Relaxed surfaces of DyCsRh4Ge4 (P4/mmm)

Miller indices refer to the conventional cell with roughly a = 4.1 Å, c = 12.2 Å. A slab's termination, or an adsorbate's site, needn't be the most stable one. Unless it was free, the lattice is the bulk crystal's, which may come from another functional.

A (203) slab (9 Cs, 9 Dy, 36 Ge and 36 Rh atoms), relaxed in r2SCAN with the first 25 atoms held:
90
Lattice="4.1516 0 0 0 27.6598 0 0 0 34.1797" pbc="T T F"
Rh 2.076 13.244 14.869
Rh 0 27.074 14.869
Ge 2.076 8.973 15.04
Ge 0 14.381 15.443
Dy 0 23.921 15.604
Ge 0 5.801 15.765
Ge 2.076 11.209 16.168
Rh 2.076 6.938 16.339
Rh 0 20.768 16.339
Cs 2.076 2.709 16.531
Rh 0 12.309 16.722
Rh 2.076 26.139 16.722
Ge 2.076 21.868 16.893
Ge 0 27.276 17.296
Dy 0 9.156 17.457
Ge 0 18.696 17.619
Ge 2.076 24.104 18.021
Rh 0 6.004 18.192
Rh 2.076 19.833 18.192
Cs 2.076 15.604 18.384
Rh 2.076 11.374 18.576
Rh 0 25.204 18.576
Ge 2.076 7.103 18.747
Ge 0 12.512 19.149
Dy 0 22.052 19.311
Ge 0 10.5 8.225
Dy 0 0.625 8.531
Cs 2.076 6.962 8.831
Rh 2.076 11.026 9.096
Ge 2.076 25.918 9.141
Rh 0 24.86 9.185
Ge 0 3.472 9.441
Rh 2.076 2.338 9.458
Dy 0 13.136 9.946
Ge 0 22.679 10.179
Ge 2.076 0.31 10.739
Cs 2.076 19.486 10.736
Rh 0 9.881 10.77
Rh 2.076 23.769 10.77
Rh 2.076 14.969 11.119
Ge 0 16.061 11.119
Rh 0 1.445 11.235
Ge 2.076 10.857 11.423
Dy 0 25.855 11.729
Ge 0 7.756 12.001
Ge 2.076 13.089 12.517
Rh 2.076 8.802 12.64
Rh 0 22.701 12.618
Cs 2.076 4.63 12.652
Rh 0 14.186 12.981
Rh 2.076 0.435 13.111
Ge 2.076 23.778 13.178
Ge 0 1.534 13.674
Dy 0 11.07 13.682
Ge 0 20.615 13.89
Ge 2.076 25.994 14.309
Rh 0 7.875 14.474
Cs 2.076 17.435 14.456
Rh 2.076 21.734 14.477
Ge 0 3.934 19.454
Ge 2.076 9.323 19.856
Rh 2.076 5.078 20.041
Rh 0 18.9 20.022
Cs 2.076 0.807 20.214
Rh 0 10.418 20.396
Rh 2.076 24.247 20.432
Ge 2.076 19.97 20.606
Ge 0 25.369 21.021
Ge 0 16.802 21.245
Dy 0 7.212 21.414
Ge 2.076 22.187 21.715
Rh 0 4.128 21.818
Rh 2.076 17.909 21.838
Rh 2.076 9.415 22.248
Rh 0 23.277 22.259
Cs 2.076 13.698 22.445
Ge 2.076 5.173 22.505
Ge 0 10.536 22.815
Rh 2.076 2.868 23.112
Dy 0 19.971 23.247
Ge 0 2.024 23.373
Rh 0 17.109 23.59
Ge 2.076 7.354 23.818
Rh 0 8.439 23.901
Rh 2.076 22.281 24.103
Cs 2.076 26.427 24.173
Ge 2.076 17.928 24.37
Ge 0 23.379 24.69
Ge 2.076 20.17 25.541
Rh 0 21.276 25.758
